Relaxed crystal structures

AgCuAl2Se4 (I-42m), relaxed in r2SCAN:
{"group": "I-42m", "cell": {"a": 5.595, "c": 11.775}, "sites": [["Ag", "2a", 0, 0, 0], ["Cu", "2b", 0, 0, 0.5], ["Al", "4d", 0, 0.5, 0.25], ["Se", "8i", 0.2346, 0.2346, 0.368]]}

AgCuAl2Se4 (I-4), relaxed in r2SCAN:
{"group": "I-4", "cell": {"a": 5.776, "c": 11.064}, "sites": [["Ag", "2a", 0, 0, 0], ["Al", "2b", 0, 0, 0.5], ["Cu", "2c", 0, 0.5, 0.25], ["Al", "2d", 0, 0.5, 0.75], ["Se", "8g", 0.2698, 0.2644, 0.132]]}

CuAlTeSe (Cc), relaxed in HSEsol:
{"group": "Cc", "cell": {"a": 8.179, "b": 8.179, "c": 6.979, "beta": 125}, "sites": [["Cu", "4a", 0, 0.1378, 0], ["Al", "4a", 0.0249, 0.3866, 0.4992], ["Te", "4a", 0.1369, 0.1222, 0.7499], ["Se", "4a", 0.1388, 0.3763, 0.2491]]}
